Relaxed structures from a DFT study of interstitial H next to interstitial H in HfO2 (P21/c)

They can include metastable forms, forms that only their symmetry keeps from distorting, and reference structures, such as a clean host or a free molecule. Many lattices were held, and may come from another functional. Learned potentials proposed many of the starting structures, and made any amorphous part.

A supercell with the defect (2 H, 32 Hf and 64 O atoms), relaxed in r2SCAN:
98
Lattice="1.7293 0 -10.4475 9.3624 0 5.2101 -5.1136 -10.3633 0.0068" pbc="T T T"
O -1.315 -8.683 -9.68
Hf 0.399 -2.368 -9.36
Hf -2.502 -10.16 -8.913
O -0.709 -5.899 -8.738
O 4.344 -0.871 -8.644
O 1.113 -9.087 -7.966
O 1.056 -3.831 -7.936
H -0.823 -7.488 -7.758
O 1.527 -6.528 -7.723
O 1.536 -1.335 -7.727
H -0.587 -8.181 -7.64
O -1.784 -9.549 -6.981
O 3.354 -4.328 -7.02
Hf 5.087 -5.399 -6.755
Hf 5.099 -0.246 -6.751
Hf -0.028 -5.36 -6.748
Hf 2.199 -7.997 -6.323
Hf 2.191 -2.804 -6.311
Hf 7.304 -2.806 -6.321
O 3.917 -6.911 -6.04
O 3.926 -1.751 -6.045
O -1.288 -6.785 -5.946
O 0.601 -9.088 -5.363
O 5.722 -9.109 -5.337
O 0.617 -3.921 -5.334
O 5.729 -3.926 -5.342
O 1.104 -6.432 -5.121
O 6.229 -6.439 -5.121
O 1.113 -1.255 -5.118
O 6.22 -1.241 -5.127
O -2.184 -8.632 -4.406
O 2.921 -8.625 -4.417
O 2.924 -3.449 -4.409
O 8.011 -3.394 -4.412
Hf 4.661 -7.554 -4.144
Hf -0.463 -7.531 -4.133
Hf -0.453 -2.376 -4.134
Hf 4.656 -2.376 -4.139
Hf -3.356 -10.149 -3.696
Hf 1.752 -10.135 -3.705
Hf 1.758 -4.967 -3.698
Hf 6.87 -4.945 -3.72
O -1.646 -6.05 -3.38
O 3.487 -6.042 -3.429
O 3.486 -0.862 -3.437
O 8.599 -0.842 -3.441
O 0.186 -9.023 -2.731
O 5.3 -9.019 -2.724
O 0.185 -3.85 -2.718
O 5.29 -3.839 -2.724
O 0.678 -6.512 -2.504
O 5.811 -6.513 -2.511
O 0.691 -1.341 -2.504
O 5.795 -1.331 -2.513
O -2.614 -9.504 -1.812
O 2.494 -9.499 -1.806
O 2.497 -4.324 -1.8
O 7.611 -4.292 -1.824
Hf -0.896 -5.402 -1.509
Hf 4.226 -5.398 -1.532
Hf 4.222 -0.215 -1.537
Hf 9.331 -0.216 -1.54
Hf 1.322 -7.987 -1.094
Hf 6.413 -7.987 -1.064
Hf 1.323 -2.813 -1.086
Hf 6.433 -2.803 -1.094
O -2.066 -6.924 -0.812
O 3.049 -6.91 -0.82
O 3.049 -1.73 -0.818
O 8.16 -1.722 -0.819
O -0.245 -9.104 -0.122
O 4.86 -9.106 -0.112
O -0.253 -3.922 -0.101
O 4.869 -3.927 -0.116
O 0.252 -6.437 0.108
O 5.343 -6.438 0.11
O 0.25 -1.257 0.111
O 5.358 -1.256 0.098
O 2.067 -8.64 0.801
O 2.063 -3.46 0.811
O 7.182 -3.459 0.803
Hf -1.328 -7.566 1.073
Hf 3.78 -7.552 1.086
Hf 3.789 -2.38 1.078
Hf 0.91 -10.158 1.512
Hf 0.881 -4.967 1.528
Hf 6.004 -4.966 1.523
O 2.605 -6.048 1.799
O 7.745 -0.871 1.793
O 4.436 -9.031 2.494
O 4.431 -3.856 2.492
O 4.92 -6.519 2.713
O 4.934 -1.357 2.708
O 1.655 -9.503 3.421
O 6.739 -4.322 3.429
Hf 8.481 -0.221 3.687
Hf 5.567 -8 4.119
O 7.305 -1.731 4.395

A supercell with the defect (2 H, 32 Hf and 64 O atoms), relaxed in HSE06:
98
Lattice="1.7293 0 -10.4475 9.3624 0 5.2101 -5.1136 -10.3633 0.0068" pbc="T T T"
O -1.306 -8.693 -9.688
Hf 0.395 -2.367 -9.36
Hf -2.497 -10.16 -8.911
O -0.718 -5.909 -8.722
O 4.334 -0.887 -8.628
O 1.121 -9.087 -7.972
O 1.066 -3.833 -7.944
H -0.811 -7.492 -7.754
O 1.518 -6.525 -7.717
O 1.525 -1.334 -7.72
H -0.58 -8.191 -7.645
O -1.779 -9.542 -6.994
O 3.365 -4.31 -7.039
Hf 5.082 -5.4 -6.755
Hf -0.032 -5.358 -6.749
Hf 5.094 -0.249 -6.749
Hf 2.202 -7.997 -6.323
Hf 2.194 -2.806 -6.312
Hf 7.309 -2.807 -6.321
O 3.904 -6.893 -6.021
O 3.915 -1.737 -6.026
O -1.289 -6.783 -5.945
O 0.613 -9.088 -5.37
O 5.74 -3.924 -5.35
O 5.735 -9.106 -5.344
O 0.627 -3.919 -5.343
O 1.092 -6.432 -5.113
O 6.217 -6.439 -5.113
O 1.102 -1.257 -5.11
O 6.208 -1.243 -5.118
O -2.175 -8.647 -4.424
O 2.932 -8.644 -4.436
O 2.935 -3.468 -4.427
O 8.023 -3.411 -4.429
Hf 4.656 -7.553 -4.144
Hf -0.468 -7.532 -4.136
Hf -0.458 -2.375 -4.134
Hf 4.651 -2.376 -4.139
Hf -3.352 -10.148 -3.695
Hf 1.756 -10.134 -3.704
Hf 1.761 -4.967 -3.698
Hf 6.873 -4.943 -3.72
O -1.655 -6.065 -3.369
O 3.475 -6.06 -3.41
O 3.474 -0.878 -3.418
O 8.587 -0.861 -3.421
O 0.197 -9.023 -2.739
O 5.31 -9.021 -2.732
O 0.196 -3.851 -2.726
O 5.3 -3.84 -2.732
O 0.667 -6.511 -2.498
O 5.798 -6.512 -2.503
O 0.679 -1.338 -2.495
O 5.783 -1.328 -2.504
O -2.604 -9.487 -1.827
O 2.505 -9.481 -1.824
O 2.507 -4.307 -1.818
O 7.62 -4.277 -1.837
Hf -0.899 -5.403 -1.511
Hf 4.221 -5.399 -1.532
Hf 4.217 -0.216 -1.536
Hf 9.327 -0.217 -1.54
Hf 1.326 -7.987 -1.095
Hf 6.415 -7.989 -1.066
Hf 1.328 -2.813 -1.086
Hf 6.437 -2.802 -1.093
O -2.076 -6.907 -0.795
O 3.038 -6.893 -0.8
O 3.039 -1.713 -0.799
O 8.148 -1.705 -0.8
O -0.235 -9.101 -0.129
O 4.87 -9.105 -0.12
O -0.243 -3.92 -0.11
O 4.88 -3.926 -0.124
O 0.242 -6.436 0.114
O 5.334 -6.441 0.116
O 0.239 -1.258 0.119
O 5.347 -1.257 0.107
O 2.078 -8.657 0.782
O 2.074 -3.476 0.792
O 7.191 -3.474 0.787
Hf -1.33 -7.563 1.073
Hf 3.775 -7.552 1.086
Hf 3.785 -2.379 1.079
Hf 0.914 -10.156 1.513
Hf 0.885 -4.965 1.527
Hf 6.009 -4.965 1.521
O 2.594 -6.065 1.817
O 7.732 -0.888 1.811
O 4.447 -9.032 2.487
O 4.441 -3.859 2.484
O 4.909 -6.518 2.721
O 4.922 -1.356 2.718
O 1.667 -9.483 3.402
O 6.75 -4.305 3.41
Hf 8.476 -0.22 3.688
Hf 5.571 -8 4.121
O 7.293 -1.711 4.414

A supercell with the defect (2 H, 32 Hf and 64 O atoms), relaxed in PBEsol:
98
Lattice="1.7293 0 -10.4475 9.3624 0 5.2101 -5.1136 -10.3633 0.0068" pbc="T T T"
O -1.315 -8.686 -9.681
Hf 0.4 -2.364 -9.36
Hf -2.507 -10.158 -8.915
O -0.709 -5.894 -8.734
O 4.341 -0.872 -8.642
O 1.114 -9.087 -7.96
O 1.056 -3.829 -7.934
H -0.637 -8.23 -7.688
H -0.777 -7.473 -7.718
O 1.528 -6.528 -7.723
O 1.536 -1.335 -7.728
O -1.774 -9.541 -6.991
O 3.356 -4.327 -7.022
Hf 5.089 -5.404 -6.755
Hf 5.105 -0.25 -6.751
Hf -0.024 -5.361 -6.747
Hf 2.196 -8.001 -6.323
Hf 2.19 -2.808 -6.311
Hf 7.302 -2.812 -6.322
O 3.914 -6.911 -6.038
O -1.284 -6.792 -5.956
O 3.923 -1.747 -6.042
O 0.604 -9.091 -5.357
O 5.723 -9.11 -5.335
O 0.619 -3.92 -5.332
O 5.729 -3.926 -5.34
O 1.102 -6.43 -5.122
O 6.229 -6.437 -5.123
O 1.112 -1.253 -5.12
O 6.222 -1.241 -5.127
O -2.18 -8.634 -4.412
O 2.924 -8.625 -4.418
O 2.927 -3.449 -4.41
O 8.013 -3.395 -4.413
Hf -0.46 -7.528 -4.134
Hf 4.662 -7.549 -4.143
Hf -0.451 -2.371 -4.133
Hf 4.659 -2.37 -4.138
Hf -3.358 -10.143 -3.697
Hf 1.75 -10.129 -3.704
Hf 1.755 -4.962 -3.698
Hf 6.867 -4.941 -3.719
O -1.648 -6.052 -3.383
O 3.484 -6.042 -3.427
O 3.483 -0.861 -3.433
O 8.597 -0.842 -3.439
O 0.186 -9.02 -2.728
O 5.302 -9.019 -2.722
O 0.185 -3.849 -2.716
O 5.291 -3.837 -2.722
O 0.677 -6.513 -2.505
O 5.809 -6.513 -2.513
O 0.691 -1.341 -2.506
O 5.794 -1.33 -2.514
O -2.612 -9.502 -1.813
O 2.495 -9.498 -1.807
O 2.499 -4.323 -1.802
O 7.612 -4.294 -1.822
Hf -0.894 -5.409 -1.508
Hf 4.228 -5.402 -1.532
Hf 4.224 -0.22 -1.535
Hf 9.332 -0.22 -1.539
Hf 1.318 -7.991 -1.093
Hf 6.41 -7.991 -1.067
Hf 1.32 -2.818 -1.087
Hf 6.43 -2.807 -1.094
O -2.071 -6.921 -0.807
O 3.047 -6.909 -0.818
O 3.046 -1.729 -0.816
O 8.158 -1.722 -0.818
O -0.245 -9.105 -0.118
O 4.86 -9.106 -0.111
O -0.253 -3.923 -0.099
O 4.869 -3.929 -0.114
O 0.251 -6.436 0.108
O 5.345 -6.437 0.107
O 0.249 -1.257 0.108
O 5.357 -1.256 0.097
O 2.07 -8.639 0.799
O 2.065 -3.461 0.809
O 7.183 -3.458 0.802
Hf -1.332 -7.561 1.081
Hf 3.782 -7.546 1.086
Hf 3.79 -2.375 1.079
Hf 0.908 -10.152 1.51
Hf 0.878 -4.962 1.527
Hf 6.003 -4.96 1.522
O 2.603 -6.047 1.801
O 7.742 -0.871 1.795
O 4.437 -9.03 2.495
O 4.431 -3.855 2.495
O 4.919 -6.52 2.711
O 4.934 -1.358 2.707
O 1.658 -9.502 3.419
O 6.742 -4.322 3.426
Hf 8.483 -0.226 3.687
Hf 5.564 -8.004 4.119
O 7.302 -1.731 4.396

A supercell with the defect (2 H, 32 Hf and 64 O atoms), relaxed in RPBE:
98
Lattice="1.7293 0 -10.4475 9.3624 0 5.2101 -5.1136 -10.3633 0.0068" pbc="T T T"
O -1.331 -8.664 -9.667
Hf 0.402 -2.368 -9.361
Hf -2.506 -10.159 -8.914
O -0.689 -5.878 -8.77
O 4.364 -0.838 -8.675
O 1.1 -9.081 -7.956
O 1.041 -3.825 -7.926
H -0.833 -7.478 -7.759
H -0.611 -8.183 -7.65
O 1.54 -6.533 -7.732
O 1.553 -1.338 -7.736
O -1.793 -9.563 -6.956
O 3.329 -4.366 -6.983
Hf 5.09 -5.4 -6.755
Hf 5.104 -0.242 -6.755
Hf -0.022 -5.363 -6.748
Hf 2.197 -7.998 -6.321
Hf 2.189 -2.804 -6.31
Hf 7.3 -2.805 -6.32
O 3.942 -6.949 -6.076
O 3.948 -1.782 -6.08
O -1.282 -6.793 -5.954
O 0.586 -9.089 -5.351
O 5.706 -9.114 -5.327
O 0.604 -3.928 -5.323
O 5.715 -3.931 -5.332
O 1.12 -6.43 -5.131
O 6.246 -6.437 -5.131
O 1.128 -1.252 -5.129
O 6.237 -1.235 -5.138
O -2.203 -8.603 -4.373
O 2.898 -8.588 -4.38
O 2.902 -3.412 -4.374
O 7.988 -3.359 -4.376
Hf 4.665 -7.554 -4.144
Hf -0.46 -7.53 -4.13
Hf -0.449 -2.378 -4.135
Hf 4.661 -2.376 -4.141
Hf -3.359 -10.151 -3.696
Hf 1.749 -10.134 -3.704
Hf 1.755 -4.967 -3.697
Hf 6.868 -4.947 -3.719
O 3.512 -6.005 -3.465
O 3.51 -0.828 -3.472
O 8.624 -0.804 -3.477
O -1.627 -6.017 -3.405
O 0.172 -9.019 -2.719
O 5.288 -9.014 -2.712
O 0.17 -3.847 -2.707
O 5.276 -3.836 -2.715
O 0.694 -6.517 -2.513
O 5.827 -6.517 -2.52
O 0.707 -1.347 -2.514
O 5.812 -1.336 -2.525
O -2.635 -9.539 -1.783
O 2.47 -9.536 -1.771
O 2.474 -4.36 -1.765
O 7.594 -4.323 -1.798
Hf -0.893 -5.402 -1.507
Hf 4.23 -5.398 -1.533
Hf 4.226 -0.217 -1.539
Hf 9.335 -0.216 -1.541
Hf 1.318 -7.988 -1.093
Hf 6.409 -7.985 -1.059
Hf 1.319 -2.814 -1.085
Hf 6.431 -2.804 -1.095
O 3.073 -6.948 -0.856
O 3.071 -1.764 -0.851
O 8.184 -1.759 -0.855
O -2.045 -6.957 -0.846
O -0.258 -9.111 -0.112
O 4.845 -9.111 -0.102
O -0.267 -3.926 -0.089
O 4.855 -3.931 -0.106
O 0.266 -6.434 0.1
O 5.354 -6.432 0.102
O 0.265 -1.253 0.101
O 5.373 -1.253 0.087
O 2.042 -8.603 0.837
O 2.04 -3.425 0.846
O 7.161 -3.426 0.836
Hf -1.326 -7.568 1.071
Hf 3.782 -7.551 1.085
Hf 3.792 -2.379 1.077
Hf 0.907 -10.159 1.512
Hf 0.876 -4.966 1.53
Hf 6 -4.965 1.526
O 2.627 -6.011 1.764
O 7.77 -0.835 1.756
O 4.42 -9.027 2.503
O 4.415 -3.85 2.503
O 4.933 -6.523 2.703
O 4.95 -1.359 2.696
O 1.63 -9.543 3.459
O 6.714 -4.357 3.466
Hf 8.485 -0.223 3.687
Hf 5.563 -8.002 4.116
O 7.329 -1.77 4.359
